Relaxed structures from a DFT study of interstitial H near the interface of Al2O3 on 4H-SiC(0001)

They can include metastable forms and reference structures, such as a clean host or a free molecule. Learned potentials proposed many of the starting structures, and made any amorphous part.

A periodic cell (Al50C75H5O81Si75, charge -1), relaxed in r2SCAN:
286
Lattice="11.0974 0 0 -0.4268 11.0892 0 0.2194 0.2714 24.2736" pbc="T T T"
C 8.168 0.777 0.118
C 10.322 3.057 0.207
C 7.309 3.728 0.202
C 4.274 4.417 0.17
C 6.476 6.635 0.217
C 0.429 8.183 0.21
C 5.577 9.608 0.175
C 0.049 0.069 0.287
C 5.168 1.495 0.309
C 3.42 7.495 0.265
C 8.671 8.893 0.253
C 2.577 10.458 0.274
C 2.205 2.315 0.371
C 1.286 5.213 0.374
C 9.452 5.957 0.421
Si 6.478 0.244 0.798
Si 8.6 2.5 0.779
Si 5.603 3.248 0.831
Si 4.731 6.168 0.754
Si 6.883 8.379 0.78
Si 8.991 10.663 0.847
Si 0.452 1.818 0.877
Si 7.723 5.428 0.893
Si 1.697 6.993 0.861
Si 3.914 9.187 0.89
Si 0.865 9.876 0.877
Si 3.484 1.051 0.973
Si 2.632 4.032 0.998
Si 10.698 4.715 1.04
Si 9.906 7.676 0.983
C 6.466 0.273 2.719
C 8.599 2.498 2.717
C 5.601 3.244 2.741
C 4.732 6.201 2.697
C 6.904 8.415 2.704
C 9.02 10.644 2.748
C 3.47 1.034 2.819
C 0.489 1.78 2.773
C 2.617 4 2.844
C 7.73 5.447 2.781
C 1.749 6.942 2.769
C 9.879 7.681 2.836
C 3.886 9.181 2.767
C 0.912 9.901 2.77
C 10.716 4.715 2.873
Si 5.183 7.923 3.349
Si 1.754 0.534 3.414
Si 9.868 1.279 3.388
Si 6.892 2.004 3.359
Si 3.913 2.764 3.43
Si 8.995 4.21 3.425
Si 6.016 4.971 3.38
Si 3.046 5.734 3.411
Si 8.158 7.179 3.399
Si 2.184 8.666 3.405
Si 10.297 9.416 3.411
Si 7.314 10.138 3.37
Si 4.341 10.886 3.406
Si 0.909 3.486 3.456
Si 0.059 6.452 3.454
C 1.763 0.529 5.303
C 9.876 1.275 5.29
C 6.888 2.004 5.269
C 3.907 2.75 5.313
C 0.917 3.483 5.331
C 9.012 4.218 5.312
C 6.024 4.969 5.279
C 3.048 5.714 5.304
C 0.061 6.444 5.329
C 8.162 7.183 5.29
C 5.18 7.921 5.26
C 2.19 8.659 5.297
C 10.302 9.412 5.297
C 7.313 10.135 5.27
C 4.328 10.88 5.293
Si 6.463 0.277 5.909
Si 3.474 1.022 5.929
Si 0.487 1.757 5.94
Si 8.587 2.495 5.925
Si 5.619 3.243 5.919
Si 2.627 3.983 5.939
Si 10.726 4.714 5.946
Si 7.734 5.459 5.918
Si 4.756 6.202 5.92
Si 1.768 6.936 5.943
Si 9.871 7.683 5.923
Si 6.882 8.414 5.91
Si 3.902 9.151 5.916
Si 0.913 9.89 5.929
Si 9.017 10.637 5.914
C 6.454 0.269 7.79
C 3.476 1.019 7.812
C 0.496 1.753 7.824
C 8.588 2.493 7.811
C 5.626 3.243 7.804
C 2.631 3.974 7.822
C 10.734 4.71 7.827
C 7.749 5.462 7.797
C 4.76 6.197 7.807
C 1.77 6.923 7.824
C 9.876 7.682 7.797
C 6.881 8.409 7.794
C 3.897 9.147 7.805
C 0.918 9.879 7.809
C 9.018 10.634 7.796
Si 8.148 0.762 8.434
Si 5.191 1.512 8.433
Si 10.299 2.977 8.447
Si 4.34 4.469 8.445
Si 9.454 5.962 8.44
Si 6.472 6.683 8.449
Si 8.586 8.906 8.432
Si 5.603 9.632 8.45
Si 10.735 11.108 8.435
Si 2.209 2.252 8.468
Si 7.33 3.752 8.453
Si 1.352 5.195 8.468
Si 3.476 7.421 8.451
Si 0.485 8.152 8.452
Si 2.621 10.384 8.452
C 8.122 0.752 10.32
C 5.196 1.522 10.302
C 10.29 2.964 10.332
C 4.348 4.46 10.334
C 9.476 5.977 10.307
C 6.483 6.674 10.331
C 3.467 7.407 10.344
C 0.493 8.136 10.344
C 8.58 8.911 10.306
C 5.587 9.613 10.343
C 2.619 10.388 10.349
C 10.738 11.092 10.314
C 2.221 2.254 10.386
C 7.348 3.773 10.36
C 1.362 5.173 10.369
Si 0.493 1.732 10.919
Si 8.566 2.47 10.896
Si 5.646 3.242 10.919
Si 10.723 4.714 10.936
Si 4.782 6.19 10.944
Si 9 10.633 10.893
Si 6.407 0.245 10.989
Si 3.513 1.025 10.983
Si 2.663 3.976 11.008
Si 7.808 5.518 11.026
Si 1.765 6.892 10.975
Si 9.866 7.701 10.96
Si 6.878 8.396 10.987
Si 3.879 9.123 10.952
Si 0.914 9.857 10.957
H 0.507 1.666 12.396
H 4.762 6.181 12.433
O 8.454 2.374 12.545
O 10.669 4.731 12.522
O 9.055 10.72 12.52
O 6.16 0.189 12.598
O 3.663 1.041 12.634
O 5.69 3.225 12.572
O 1.839 6.862 12.636
O 9.741 7.887 12.611
O 6.902 8.261 12.585
O 3.725 9.179 12.609
O 0.874 9.664 12.599
O 2.858 4.029 12.685
O 8.039 5.708 12.652
Al 4.196 10.765 13.433
Al 8.096 7.412 13.565
Al 9.568 1.076 13.726
Al 9.494 4.268 13.72
Al 2.014 8.484 13.684
Al 10.099 9.429 13.673
Al 7.098 2.522 13.817
Al 4.26 3.026 13.753
Al 2.574 5.434 13.966
O 10.34 2.679 14.096
O 10.364 11.068 14.427
O 8.027 1.079 14.646
O 7.921 3.902 14.594
O 8.669 8.881 14.61
O 2.679 10.101 14.61
O 2.832 7.116 14.75
H 3.507 1.943 14.846
O 5.642 2.351 14.775
O 4.044 4.591 14.763
O 0.453 8.83 14.809
Al 0.949 10.888 14.943
O 1.304 4.537 15.028
O 9.855 5.412 15.059
Al 0.613 2.823 15.156
O 7.565 6.839 15.243
O 5.033 10.713 15.157
O 1.629 1.48 15.287
Al 7.074 0.226 15.805
Al 7.956 5.204 15.79
Al 4.688 1.504 16.038
Al 0.193 5.529 16.044
Al 3.76 9.759 16.115
Al 8.092 8.417 16.217
Al 4.516 4.504 16.453
Al 2.856 7.244 16.505
O 10.748 2.501 16.683
O 0.999 6.942 16.675
Al 0.329 8.628 16.663
O 0.446 10.563 16.703
O 6.316 4.481 16.796
O 4.537 8.116 16.795
O 2.307 8.95 16.918
O 7.317 10.059 16.865
O 6.333 1.381 16.984
O 4.138 2.887 17.14
O 3.374 11.275 17.055
O 9.643 8.413 17.193
O 8.957 5.178 17.327
O 3.3 5.628 17.304
Al 0.168 0.984 17.426
Al 6.774 2.962 17.71
O 0.383 4.736 17.689
O 7.258 7.494 17.715
Al 9.985 3.673 17.842
Al 1.846 10.502 17.897
O 8.456 2.737 18.161
Al 5.605 7.845 18.197
O 1.737 1.175 18.351
Al 1.933 5.184 18.436
Al 8.669 6.597 18.351
O 10.032 0.229 18.512
Al 3.286 2.087 18.456
O 0.551 9.059 18.663
Al 7.1 10.383 18.663
O 5.52 9.539 18.889
Al 9.882 9.122 19.019
O 2.417 3.554 19.172
O 10.558 2.736 19.323
Al 9.124 1.542 19.41
O 6.115 3.503 19.38
O 2.633 10.077 19.401
O 4.565 1.219 19.491
O 5.353 6.502 19.505
O 9.82 7.303 19.478
O 7.344 0.856 19.59
O 8.157 9.351 19.605
O 8.135 5.571 19.741
O 1.711 6.453 19.706
Al 4.273 10.512 19.672
Al 1.771 8.43 19.839
Al 6.479 5.156 19.916
Al 1.032 2.829 20.048
Al 5.9 2.071 20.447
O 3.398 8.176 20.573
Al 9.422 6.297 20.927
O 10.192 9.738 20.933
O 1.507 1.37 21.03
Al 4.419 6.917 21.042
O 9.603 1.183 21.216
O 0.736 4.164 21.184
Al 1.51 5.809 21.43
Al 8.509 9.204 21.401
O 4.509 10.352 21.441
Al 11.141 0.294 21.484
O 1.359 9.056 21.535
O 4.424 2.566 21.624
O 3.433 5.493 21.607
O 8.277 7.414 21.723
O 7.19 2.355 21.801
O 6.461 5.166 21.769
O 11.015 6.826 21.755
O 5.721 7.892 21.855
O 9.26 4.684 22
Al 3.02 9.349 22.028
O 7.266 10.367 21.98
Al 2.979 1.451 22.1
Al 8.243 0.956 22.373
Al 7.658 3.967 22.503
Al -0.006 8.503 22.54
Al 5.747 9.61 22.478
Al 3.931 4.068 22.608
Al 6.876 6.794 22.561
Al 10.862 4.176 22.703
O 2.741 10.966 23.025
O 0.391 0.348 23.138
O 3.51 8.049 23.113
O 9.377 9.149 23.112
O 2.593 2.814 23.174
O 1.238 5.243 23.221
H 5.359 1.759 23.489
H 9.728 6.271 23.607

A periodic cell (Al50C75H5O81Si75, charge -1), relaxed in r2SCAN:
286
Lattice="11.0974 0 0 -0.4268 11.0892 0 0.2194 0.2714 24.2736" pbc="T T T"
C 8.168 0.784 0.131
C 10.319 3.07 0.232
C 7.307 3.734 0.224
C 4.272 4.427 0.179
C 6.476 6.644 0.231
C 0.422 8.197 0.205
C 5.576 9.617 0.184
C 0.045 0.081 0.303
C 5.165 1.509 0.318
C 3.424 7.505 0.279
C 8.658 8.897 0.283
C 2.577 10.465 0.276
C 2.202 2.326 0.38
C 1.284 5.228 0.381
C 9.45 5.97 0.431
Si 6.474 0.255 0.805
Si 8.599 2.511 0.798
Si 5.598 3.263 0.846
Si 4.73 6.18 0.768
Si 6.878 8.39 0.802
Si 0.448 1.832 0.892
Si 7.723 5.44 0.908
Si 1.693 7.011 0.862
Si 3.912 9.201 0.9
Si 0.862 9.886 0.879
Si 8.988 10.671 0.862
Si 3.48 1.063 0.979
Si 2.628 4.048 1.003
Si 9.904 7.69 0.994
Si 10.697 4.734 1.055
C 6.46 0.3 2.726
C 8.592 2.525 2.731
C 4.727 6.227 2.71
C 6.894 8.439 2.721
C 3.464 1.062 2.824
C 0.483 1.809 2.784
C 5.593 3.273 2.753
C 2.609 4.029 2.849
C 7.725 5.473 2.794
C 1.743 6.971 2.775
C 9.874 7.706 2.848
C 3.881 9.207 2.776
C 0.905 9.927 2.774
C 9.013 10.67 2.759
C 10.71 4.746 2.887
Si 1.747 0.562 3.415
Si 9.86 1.307 3.397
Si 6.883 2.034 3.368
Si 3.903 2.796 3.436
Si 8.99 4.241 3.439
Si 6.01 5.002 3.393
Si 3.038 5.766 3.419
Si 8.152 7.208 3.412
Si 5.175 7.952 3.362
Si 2.178 8.696 3.412
Si 10.29 9.444 3.417
Si 7.306 10.165 3.378
Si 4.334 10.915 3.411
Si 0.903 3.519 3.465
Si 0.055 6.484 3.466
C 1.751 0.573 5.3
C 9.861 1.318 5.293
C 6.875 2.049 5.276
C 3.893 2.799 5.318
C 0.906 3.53 5.339
C 9.004 4.264 5.326
C 6.014 5.015 5.292
C 3.038 5.761 5.313
C 0.054 6.489 5.342
C 8.151 7.225 5.303
C 5.17 7.963 5.272
C 2.182 8.703 5.304
C 10.29 9.453 5.301
C 7.301 10.176 5.276
C 4.319 10.924 5.295
Si 6.452 0.322 5.91
Si 3.462 1.068 5.92
Si 0.472 1.803 5.932
Si 8.574 2.542 5.93
Si 5.605 3.292 5.923
Si 2.613 4.037 5.949
Si 7.723 5.505 5.934
Si 4.745 6.248 5.935
Si 9.86 7.727 5.933
Si 6.871 8.458 5.922
Si 3.894 9.197 5.922
Si 0.901 9.937 5.925
Si 9.004 10.68 5.914
Si 10.719 4.764 5.959
Si 1.76 6.984 5.958
C 6.444 0.329 7.79
C 3.46 1.081 7.794
C 0.473 1.812 7.807
C 8.569 2.553 7.815
C 5.606 3.305 7.809
C 2.61 4.045 7.836
C 10.723 4.774 7.843
C 7.734 5.518 7.815
C 4.745 6.256 7.824
C 1.76 6.989 7.842
C 9.861 7.737 7.805
C 6.867 8.466 7.808
C 3.891 9.209 7.811
C 0.9 9.941 7.798
C 9.001 10.688 7.793
Si 8.14 0.82 8.43
Si 5.175 1.574 8.414
Si 2.182 2.312 8.436
Si 10.283 3.04 8.441
Si 8.574 8.962 8.44
Si 2.603 10.447 8.431
Si 10.715 11.172 8.421
Si 7.306 3.81 8.463
Si 4.323 4.532 8.461
Si 1.333 5.275 8.502
Si 9.44 6.021 8.46
Si 6.455 6.742 8.468
Si 3.467 7.492 8.474
Si 0.469 8.221 8.456
Si 5.597 9.699 8.461
C 8.122 0.819 10.315
C 5.173 1.589 10.277
C 2.183 2.322 10.329
C 10.269 3.036 10.317
C 9.457 6.041 10.332
C 0.471 8.234 10.332
C 8.57 8.973 10.313
C 2.595 10.469 10.312
C 10.709 11.175 10.293
C 7.313 3.831 10.379
C 4.321 4.529 10.364
C 1.338 5.283 10.434
C 6.463 6.74 10.351
C 3.47 7.511 10.363
C 5.597 9.707 10.367
Si 3.474 1.097 10.904
Si 0.465 1.806 10.9
Si 8.553 2.535 10.886
Si 5.611 3.294 10.939
Si 0.889 9.959 10.935
Si 8.994 10.69 10.895
Si 6.413 0.348 10.97
Si 2.615 4.03 10.961
Si 10.691 4.771 10.974
Si 7.782 5.576 11.042
Si 4.756 6.273 10.979
Si 1.761 7.05 11.04
Si 9.864 7.77 10.967
Si 6.876 8.46 11.007
Si 3.881 9.249 10.953
H 0.496 1.76 12.375
O 8.411 2.438 12.539
H 4.739 6.242 12.464
O 9.065 10.747 12.53
O 6.234 0.466 12.607
O 3.61 1.18 12.559
O 5.589 3.159 12.611
O 2.759 3.882 12.642
O 10.558 4.652 12.554
O 1.838 7.241 12.646
O 9.757 7.93 12.618
O 6.931 8.313 12.603
O 3.768 9.461 12.579
O 0.857 9.877 12.574
O 7.995 5.713 12.676
Al 4.019 2.702 13.521
Al 8.116 7.435 13.577
Al 2.161 8.768 13.614
Al 4.273 10.973 13.57
Al 6.892 2.246 13.69
Al 9.285 4.094 13.652
Al 10.172 9.475 13.692
Al 9.505 1.023 13.759
Al 2.505 4.826 14.15
O 10.203 2.601 14.161
O 10.388 11.154 14.479
O 7.927 0.973 14.607
O 5.073 1.652 14.569
O 7.656 3.726 14.565
O 8.724 8.879 14.637
O 2.726 10.465 14.578
H 2.855 6.203 14.697
O 3.933 3.984 14.814
O 3.3 8.103 14.829
O 0.551 8.977 14.753
O 1.919 1.656 14.898
Al 1.033 11.022 14.89
O 9.687 5.216 15.033
Al 0.533 2.635 15.133
O 1.11 4.312 15.062
O 7.591 6.805 15.25
O 5.199 10.356 15.167
Al 7.88 5.095 15.714
Al 6.693 11.098 15.798
Al 3.774 9.443 15.932
Al 0.07 5.443 15.953
Al 8.162 8.342 16.243
Al 4.734 1.211 16.262
O 0.996 6.864 16.345
Al 2.892 7.124 16.271
Al 4.425 4.268 16.476
Al 0.428 8.603 16.552
O 10.859 2.322 16.721
O 0.57 10.648 16.669
O 6.211 4.326 16.773
O 6.407 1.324 16.885
O 7.419 9.974 16.936
O 4.506 7.857 16.969
O 2.261 8.825 16.964
O 9.747 8.403 17.136
O 3.519 10.974 17.084
O 4.093 2.644 17.17
O 3.212 5.434 17.19
O 8.841 5.004 17.305
Al 0.221 0.875 17.61
Al 6.821 2.883 17.7
O 0.291 4.739 17.654
Al 9.998 3.553 17.801
O 7.311 7.406 17.754
Al 1.948 10.386 17.871
O 8.493 2.6 18.139
Al 5.633 7.718 18.259
O 1.836 1.072 18.401
Al 1.88 5.139 18.383
Al 8.619 6.388 18.372
Al 3.278 2.057 18.606
O 9.638 11.216 18.605
O 0.557 9.023 18.694
Al 7.149 10.268 18.715
O 5.585 9.43 18.939
Al 9.904 8.959 18.957
O 2.374 3.528 19.188
O 10.591 2.645 19.301
Al 9.133 1.45 19.434
O 6.14 3.404 19.373
O 9.813 7.152 19.413
O 2.661 10.013 19.432
O 4.598 1.144 19.51
O 7.36 0.77 19.592
O 5.384 6.389 19.559
O 8.229 9.256 19.639
O 1.706 6.398 19.669
Al 4.31 10.42 19.652
O 8.139 5.421 19.788
Al 1.809 8.379 19.814
Al 6.475 5.043 19.972
Al 1.01 2.821 20.113
Al 5.923 1.988 20.465
O 3.424 8.103 20.574
Al 9.433 6.23 20.93
O 1.509 1.352 21.049
O 10.23 9.656 21.038
Al 4.442 6.858 21.064
O 9.61 1.132 21.229
O 0.704 4.158 21.205
Al 1.508 5.798 21.417
Al 8.527 9.151 21.433
O 4.53 10.303 21.436
Al 11.15 0.243 21.5
O 1.397 8.982 21.534
O 4.422 2.537 21.617
O 3.423 5.454 21.614
O 11.01 6.801 21.737
O 8.293 7.352 21.718
O 7.201 2.307 21.812
O 6.452 5.105 21.811
O 5.743 7.848 21.863
O 9.258 4.647 22.033
Al 3.043 9.312 22.008
O 7.276 10.325 21.987
Al 2.98 1.427 22.121
Al 8.255 0.911 22.395
Al 7.665 3.922 22.535
Al -0.015 8.502 22.509
Al 5.752 9.568 22.491
Al 3.939 4.047 22.62
Al 6.893 6.754 22.578
Al 10.861 4.185 22.741
O 2.753 10.946 23.024
O 3.549 8.05 23.125
O 0.391 0.369 23.154
O 2.599 2.806 23.179
O 1.234 5.251 23.228
O 9.344 9.113 23.151
H 5.36 1.774 23.498
H 9.724 6.288 23.617

A periodic cell (Al50C75H5O81Si75, net moment 1 μB), relaxed in r2SCAN:
286
Lattice="11.0974 0 0 -0.4268 11.0892 0 0.2194 0.2714 24.2736" pbc="T T T"
C 8.169 0.784 0.129
C 10.318 3.068 0.229
C 7.306 3.734 0.221
C 4.271 4.43 0.177
C 6.475 6.645 0.228
C 0.418 8.195 0.204
C 5.574 9.619 0.183
C 0.044 0.083 0.29
C 5.166 1.511 0.315
C 3.42 7.513 0.273
C 8.657 8.895 0.281
C 2.571 10.471 0.265
C 2.203 2.329 0.373
C 1.28 5.226 0.372
C 9.448 5.968 0.429
Si 6.476 0.255 0.805
Si 8.599 2.509 0.797
Si 5.601 3.263 0.846
Si 4.733 6.179 0.769
Si 6.876 8.387 0.803
Si 0.452 1.834 0.892
Si 7.722 5.437 0.907
Si 1.693 7.01 0.864
Si 3.915 9.203 0.902
Si 0.865 9.879 0.878
Si 8.986 10.667 0.864
Si 3.484 1.065 0.978
Si 2.634 4.048 1.003
Si 9.903 7.685 0.994
Si 10.694 4.729 1.054
C 6.458 0.302 2.725
C 8.59 2.526 2.729
C 4.724 6.23 2.708
C 6.892 8.44 2.72
C 3.462 1.064 2.822
C 0.482 1.809 2.782
C 5.592 3.275 2.752
C 2.607 4.031 2.847
C 7.723 5.474 2.793
C 1.741 6.971 2.773
C 9.872 7.706 2.847
C 3.878 9.21 2.776
C 0.903 9.928 2.769
C 9.013 10.671 2.758
C 10.708 4.746 2.885
Si 1.747 0.563 3.415
Si 9.859 1.308 3.396
Si 6.883 2.035 3.368
Si 3.903 2.797 3.437
Si 8.989 4.241 3.44
Si 6.009 5.002 3.394
Si 3.038 5.766 3.422
Si 8.15 7.207 3.413
Si 5.175 7.952 3.365
Si 2.178 8.696 3.412
Si 10.289 9.443 3.417
Si 7.305 10.166 3.379
Si 4.335 10.917 3.412
Si 0.901 3.519 3.466
Si 0.052 6.482 3.466
C 1.749 0.575 5.298
C 9.859 1.32 5.292
C 6.872 2.051 5.275
C 3.89 2.801 5.317
C 0.904 3.532 5.338
C 9.001 4.266 5.325
C 6.012 5.017 5.291
C 3.035 5.763 5.314
C 0.052 6.49 5.34
C 8.149 7.227 5.302
C 5.167 7.964 5.272
C 2.18 8.704 5.302
C 10.288 9.454 5.3
C 7.299 10.178 5.275
C 4.317 10.926 5.294
Si 6.45 0.325 5.911
Si 3.459 1.071 5.921
Si 0.469 1.806 5.934
Si 8.571 2.544 5.931
Si 5.602 3.294 5.925
Si 7.72 5.507 5.935
Si 4.741 6.251 5.937
Si 9.857 7.729 5.933
Si 6.868 8.46 5.923
Si 3.891 9.2 5.923
Si 0.897 9.939 5.926
Si 9.002 10.683 5.915
Si 2.61 4.039 5.952
Si 10.715 4.766 5.961
Si 1.756 6.987 5.959
C 6.443 0.33 7.789
C 3.458 1.082 7.794
C 0.471 1.814 7.806
C 8.567 2.554 7.815
C 5.604 3.307 7.809
C 2.608 4.046 7.837
C 10.721 4.775 7.843
C 7.731 5.519 7.815
C 4.743 6.256 7.824
C 1.758 6.991 7.842
C 9.859 7.738 7.804
C 6.865 8.467 7.807
C 3.889 9.21 7.81
C 0.899 9.943 7.798
C 8.999 10.689 7.792
Si 8.137 0.823 8.433
Si 5.171 1.576 8.417
Si 2.179 2.315 8.44
Si 10.279 3.042 8.444
Si 8.571 8.966 8.442
Si 2.6 10.45 8.434
Si 10.712 11.175 8.424
Si 7.302 3.812 8.467
Si 4.319 4.533 8.466
Si 1.329 5.278 8.507
Si 9.435 6.024 8.463
Si 6.451 6.744 8.471
Si 3.464 7.494 8.476
Si 0.465 8.225 8.458
Si 5.594 9.702 8.463
C 8.12 0.82 10.315
C 5.172 1.589 10.277
C 2.182 2.323 10.33
C 10.267 3.036 10.318
C 9.454 6.043 10.332
C 0.468 8.236 10.332
C 8.568 8.975 10.312
C 2.594 10.47 10.312
C 10.708 11.176 10.293
C 7.309 3.833 10.38
C 4.319 4.529 10.367
C 1.335 5.284 10.435
C 6.459 6.741 10.35
C 3.468 7.511 10.363
C 5.595 9.708 10.364
Si 3.475 1.096 10.91
Si 0.466 1.806 10.906
Si 8.552 2.535 10.892
Si 5.61 3.293 10.948
Si 0.889 9.959 10.941
Si 8.995 10.69 10.901
Si 6.414 0.346 10.975
Si 2.614 4.029 10.969
Si 10.689 4.77 10.978
Si 7.78 5.576 11.048
Si 4.754 6.271 10.985
Si 1.76 7.049 11.045
Si 9.865 7.768 10.973
Si 6.876 8.46 11.011
Si 3.882 9.248 10.959
H 0.497 1.76 12.38
O 8.407 2.44 12.541
H 4.739 6.245 12.469
O 9.065 10.749 12.532
O 6.232 0.461 12.608
O 3.609 1.177 12.561
O 5.585 3.157 12.615
O 2.755 3.881 12.645
O 10.55 4.655 12.555
O 1.835 7.246 12.646
O 9.756 7.932 12.62
O 6.929 8.317 12.605
O 3.769 9.46 12.581
O 0.858 9.879 12.575
O 7.988 5.72 12.677
Al 4.011 2.695 13.532
Al 8.111 7.437 13.583
Al 2.16 8.769 13.622
Al 4.276 10.97 13.578
Al 6.891 2.249 13.7
Al 9.287 4.09 13.663
Al 10.174 9.474 13.701
Al 9.506 1.02 13.767
O 10.207 2.598 14.16
Al 2.507 4.825 14.156
O 10.392 11.153 14.481
O 7.927 0.973 14.609
O 5.076 1.649 14.571
O 7.657 3.727 14.567
O 8.723 8.88 14.638
O 2.729 10.465 14.582
H 2.858 6.208 14.688
O 3.934 3.982 14.816
O 3.301 8.103 14.832
O 0.553 8.974 14.754
O 1.926 1.662 14.888
Al 1.038 11.027 14.893
O 9.685 5.217 15.035
Al 0.538 2.636 15.134
O 1.109 4.314 15.063
O 5.201 10.356 15.172
O 7.589 6.806 15.252
Al 7.876 5.096 15.719
Al 6.697 11.097 15.8
Al 3.779 9.439 15.94
Al 0.069 5.445 15.955
Al 8.163 8.341 16.245
Al 4.739 1.207 16.266
O 1 6.862 16.347
Al 2.894 7.122 16.273
Al 4.429 4.268 16.476
Al 0.433 8.601 16.552
O 10.863 2.319 16.721
O 0.576 10.651 16.669
O 6.216 4.328 16.772
O 6.411 1.322 16.887
O 7.422 9.973 16.939
O 4.509 7.861 16.968
O 2.263 8.823 16.971
O 9.751 8.401 17.133
O 3.523 10.971 17.093
O 4.099 2.642 17.169
O 3.216 5.435 17.188
O 8.842 5.001 17.307
Al 0.224 0.875 17.611
Al 6.826 2.882 17.695
O 0.292 4.737 17.653
Al 10 3.551 17.799
O 7.317 7.406 17.755
Al 1.949 10.386 17.875
O 8.497 2.595 18.137
Al 5.639 7.719 18.254
O 1.837 1.075 18.407
Al 1.882 5.138 18.377
Al 8.624 6.387 18.371
Al 3.281 2.058 18.603
O 9.644 11.213 18.61
O 0.556 9.028 18.696
Al 7.15 10.269 18.715
Al 9.903 8.96 18.946
O 5.587 9.43 18.944
O 2.379 3.53 19.188
O 10.593 2.644 19.302
Al 9.137 1.45 19.433
O 6.146 3.402 19.371
O 9.814 7.154 19.414
O 2.659 10.013 19.44
O 4.598 1.146 19.513
O 7.362 0.77 19.598
O 5.388 6.386 19.552
O 8.233 9.259 19.639
Al 4.31 10.423 19.645
O 1.706 6.397 19.665
O 8.143 5.421 19.79
Al 1.808 8.376 19.808
Al 6.479 5.04 19.965
Al 1.015 2.818 20.105
Al 5.933 1.983 20.457
O 3.423 8.098 20.574
Al 9.432 6.23 20.927
Al 4.446 6.851 21.047
O 1.512 1.351 21.052
O 10.232 9.652 21.053
O 9.614 1.131 21.232
O 0.711 4.153 21.206
Al 1.511 5.796 21.406
Al 8.525 9.15 21.429
O 4.526 10.305 21.436
Al 11.154 0.242 21.492
O 1.397 8.975 21.534
O 4.428 2.539 21.619
O 3.424 5.456 21.614
O 11.01 6.792 21.741
O 8.294 7.352 21.721
O 7.202 2.305 21.814
O 6.45 5.103 21.809
O 5.736 7.845 21.864
O 9.257 4.645 22.034
Al 3.044 9.308 21.994
O 7.275 10.322 21.989
Al 2.99 1.429 22.111
Al 8.255 0.909 22.387
Al 7.665 3.92 22.528
Al -0.019 8.499 22.497
Al 5.749 9.566 22.484
Al 3.945 4.049 22.611
Al 6.89 6.752 22.571
Al 10.86 4.181 22.732
O 2.747 10.946 23.027
O 3.547 8.06 23.131
O 0.388 0.374 23.155
O 2.603 2.806 23.18
O 1.236 5.247 23.23
O 9.339 9.111 23.156
H 5.362 1.778 23.495
H 9.722 6.286 23.615
